Relaxed structures from a DFT study of Ta (Im-3m); in shear on (110) along [001]

They can include metastable forms, forms that only their symmetry keeps from distorting, and reference structures, such as a clean host or a free molecule. Many lattices were held, and may come from another functional.

The crystal (Ta), relaxed in r2SCAN with its shear strain held at 1.4% and its other strains free:
{"group": "C2/m", "cell": {"a": 3.303, "b": 4.672, "c": 2.842, "beta": 124.72}, "sites": [["Ta", "2a", 0, 0, 0]]}

The crystal (Ta), relaxed in r2SCAN with its shear strain held at 3.5% and its other strains free:
{"group": "C2/m", "cell": {"a": 3.3, "b": 4.678, "c": 2.813, "beta": 123.88}, "sites": [["Ta", "2a", 0, 0, 0]]}

The crystal (Ta), relaxed in r2SCAN with its shear strain held at 7% and its other strains free:
{"group": "C2/m", "cell": {"a": 3.289, "b": 4.698, "c": 2.765, "beta": 122.38}, "sites": [["Ta", "2a", 0, 0, 0]]}

The crystal (Ta), relaxed in r2SCAN with its shear strain held at 10.5% and its other strains free:
{"group": "C2/m", "cell": {"a": 3.27, "b": 4.729, "c": 2.719, "beta": 120.74}, "sites": [["Ta", "2a", 0, 0, 0]]}

The crystal (Ta), relaxed in r2SCAN with its shear strain held at 14% and its other strains free:
{"group": "C2/m", "cell": {"a": 3.244, "b": 4.743, "c": 2.689, "beta": 118.78}, "sites": [["Ta", "2a", 0, 0, 0]]}

The crystal (Ta), relaxed in r2SCAN with its shear strain held at 17.5% and its other strains free:
{"group": "C2/m", "cell": {"a": 3.212, "b": 4.751, "c": 2.668, "beta": 116.66}, "sites": [["Ta", "2a", 0, 0, 0]]}

The crystal (Ta), relaxed in r2SCAN with its shear strain held at 21% and its other strains free:
{"group": "C2/m", "cell": {"a": 3.179, "b": 4.759, "c": 2.656, "beta": 114.44}, "sites": [["Ta", "2a", 0, 0, 0]]}

The crystal (Ta), relaxed in r2SCAN with its shear strain held at 24.5% and its other strains free:
{"group": "C2/m", "cell": {"a": 3.144, "b": 4.771, "c": 2.649, "beta": 112.17}, "sites": [["Ta", "2a", 0, 0, 0]]}

The crystal (Ta), relaxed in r2SCAN with its shear strain held at 28% and its other strains free:
{"group": "C2/m", "cell": {"a": 3.093, "b": 4.805, "c": 2.648, "beta": 109.69}, "sites": [["Ta", "2a", 0, 0, 0]]}

The crystal (Ta), relaxed in r2SCAN with its shear strain held at 35% and its other strains free:
{"group": "C2/m", "cell": {"a": 2.978, "b": 4.905, "c": 2.666, "beta": 104.59}, "sites": [["Ta", "2a", 0, 0, 0]]}

The crystal (Ta), relaxed in r2SCAN with its shear strain held at 38.5% and its other strains free:
{"group": "C2/m", "cell": {"a": 2.95, "b": 4.924, "c": 2.674, "beta": 102.44}, "sites": [["Ta", "2a", 0, 0, 0]]}

The crystal (Ta), relaxed in r2SCAN with its shear strain held at 31.5% and its other strains free:
{"group": "C2/m", "cell": {"a": 3.017, "b": 4.877, "c": 2.659, "beta": 106.9}, "sites": [["Ta", "2a", 0, 0, 0]]}

The crystal (Ta), relaxed in PBEsol with its shear strain held at 1.4% and its other strains free:
{"group": "C2/m", "cell": {"a": 3.28, "b": 4.639, "c": 2.822, "beta": 124.72}, "sites": [["Ta", "2a", 0, 0, 0]]}

The crystal (Ta), relaxed in PBEsol with its shear strain held at 3.5% and its other strains free:
{"group": "C2/m", "cell": {"a": 3.278, "b": 4.643, "c": 2.795, "beta": 123.88}, "sites": [["Ta", "2a", 0, 0, 0]]}

The crystal (Ta), relaxed in PBEsol with its shear strain held at 7% and its other strains free:
{"group": "C2/m", "cell": {"a": 3.269, "b": 4.658, "c": 2.749, "beta": 122.37}, "sites": [["Ta", "2a", 0, 0, 0]]}

The crystal (Ta), relaxed in PBEsol with its shear strain held at 10.5% and its other strains free:
{"group": "C2/m", "cell": {"a": 3.251, "b": 4.679, "c": 2.708, "beta": 120.69}, "sites": [["Ta", "2a", 0, 0, 0]]}

The crystal (Ta), relaxed in PBEsol with its shear strain held at 14% and its other strains free:
{"group": "C2/m", "cell": {"a": 3.231, "b": 4.683, "c": 2.679, "beta": 118.8}, "sites": [["Ta", "2a", 0, 0, 0]]}

The crystal (Ta), relaxed in PBEsol with its shear strain held at 17.5% and its other strains free:
{"group": "C2/m", "cell": {"a": 3.208, "b": 4.677, "c": 2.661, "beta": 116.76}, "sites": [["Ta", "2a", 0, 0, 0]]}

The crystal (Ta), relaxed in PBEsol with its shear strain held at 21% and its other strains free:
{"group": "C2/m", "cell": {"a": 3.201, "b": 4.652, "c": 2.65, "beta": 114.85}, "sites": [["Ta", "2a", 0, 0, 0]]}

The crystal (Ta), relaxed in PBEsol with its shear strain held at 24.5% and its other strains free:
{"group": "C2/m", "cell": {"a": 3.194, "b": 4.629, "c": 2.642, "beta": 112.91}, "sites": [["Ta", "2a", 0, 0, 0]]}

The crystal (Ta), relaxed in PBEsol with its shear strain held at 28% and its other strains free:
{"group": "C2/m", "cell": {"a": 3.166, "b": 4.634, "c": 2.638, "beta": 110.73}, "sites": [["Ta", "2a", 0, 0, 0]]}

The crystal (Ta), relaxed in PBEsol with its shear strain held at 31.5% and its other strains free:
{"group": "C2/m", "cell": {"a": 3.129, "b": 4.649, "c": 2.641, "beta": 108.41}, "sites": [["Ta", "2a", 0, 0, 0]]}

The crystal (Ta), relaxed in PBEsol with its shear strain held at 38.5% and its other strains free:
{"group": "C2/m", "cell": {"a": 2.936, "b": 4.868, "c": 2.663, "beta": 102.47}, "sites": [["Ta", "2a", 0, 0, 0]]}

The crystal (Ta), relaxed in PBEsol with its shear strain held at 36.75% and its other strains free:
{"group": "C2/m", "cell": {"a": 2.959, "b": 4.846, "c": 2.658, "beta": 103.65}, "sites": [["Ta", "2a", 0, 0, 0]]}

The crystal (Ta), relaxed in PBEsol with its shear strain held at 35.88% and its other strains free:
{"group": "C2/m", "cell": {"a": 3.075, "b": 4.681, "c": 2.652, "beta": 105.42}, "sites": [["Ta", "2a", 0, 0, 0]]}

The crystal (Ta), relaxed in PBEsol with its shear strain held at 35% and its other strains free:
{"group": "C2/m", "cell": {"a": 3.088, "b": 4.671, "c": 2.649, "beta": 106.04}, "sites": [["Ta", "2a", 0, 0, 0]]}

The crystal (Ta), relaxed in RPBE with its shear strain held at 1.4% and its other strains free:
{"group": "C2/m", "cell": {"a": 3.337, "b": 4.72, "c": 2.871, "beta": 124.72}, "sites": [["Ta", "2a", 0, 0, 0]]}

The crystal (Ta), relaxed in RPBE with its shear strain held at 3.5% and its other strains free:
{"group": "C2/m", "cell": {"a": 3.335, "b": 4.725, "c": 2.843, "beta": 123.88}, "sites": [["Ta", "2a", 0, 0, 0]]}

The crystal (Ta), relaxed in RPBE with its shear strain held at 7% and its other strains free:
{"group": "C2/m", "cell": {"a": 3.324, "b": 4.742, "c": 2.796, "beta": 122.36}, "sites": [["Ta", "2a", 0, 0, 0]]}

The crystal (Ta), relaxed in RPBE with its shear strain held at 10.5% and its other strains free:
{"group": "C2/m", "cell": {"a": 3.303, "b": 4.768, "c": 2.754, "beta": 120.65}, "sites": [["Ta", "2a", 0, 0, 0]]}

The crystal (Ta), relaxed in RPBE with its shear strain held at 14% and its other strains free:
{"group": "C2/m", "cell": {"a": 3.277, "b": 4.78, "c": 2.725, "beta": 118.69}, "sites": [["Ta", "2a", 0, 0, 0]]}

The crystal (Ta), relaxed in RPBE with its shear strain held at 17.5% and its other strains free:
{"group": "C2/m", "cell": {"a": 3.246, "b": 4.785, "c": 2.705, "beta": 116.57}, "sites": [["Ta", "2a", 0, 0, 0]]}

The crystal (Ta), relaxed in RPBE with its shear strain held at 21% and its other strains free:
{"group": "C2/m", "cell": {"a": 3.215, "b": 4.789, "c": 2.695, "beta": 114.37}, "sites": [["Ta", "2a", 0, 0, 0]]}

The crystal (Ta), relaxed in RPBE with its shear strain held at 24.5% and its other strains free:
{"group": "C2/m", "cell": {"a": 3.186, "b": 4.792, "c": 2.688, "beta": 112.17}, "sites": [["Ta", "2a", 0, 0, 0]]}

The crystal (Ta), relaxed in RPBE with its shear strain held at 28% and its other strains free:
{"group": "C2/m", "cell": {"a": 3.139, "b": 4.823, "c": 2.687, "beta": 109.77}, "sites": [["Ta", "2a", 0, 0, 0]]}

The crystal (Ta), relaxed in RPBE with its shear strain held at 35% and its other strains free:
{"group": "C2/m", "cell": {"a": 3.006, "b": 4.953, "c": 2.703, "beta": 104.51}, "sites": [["Ta", "2a", 0, 0, 0]]}

The crystal (Ta), relaxed in RPBE with its shear strain held at 31.5% and its other strains free:
{"group": "C2/m", "cell": {"a": 3.052, "b": 4.912, "c": 2.696, "beta": 106.87}, "sites": [["Ta", "2a", 0, 0, 0]]}

The crystal (Ta), relaxed in RPBE with its shear strain held at 38.5% and its other strains free:
{"group": "C2/m", "cell": {"a": 2.98, "b": 4.971, "c": 2.712, "beta": 102.38}, "sites": [["Ta", "2a", 0, 0, 0]]}
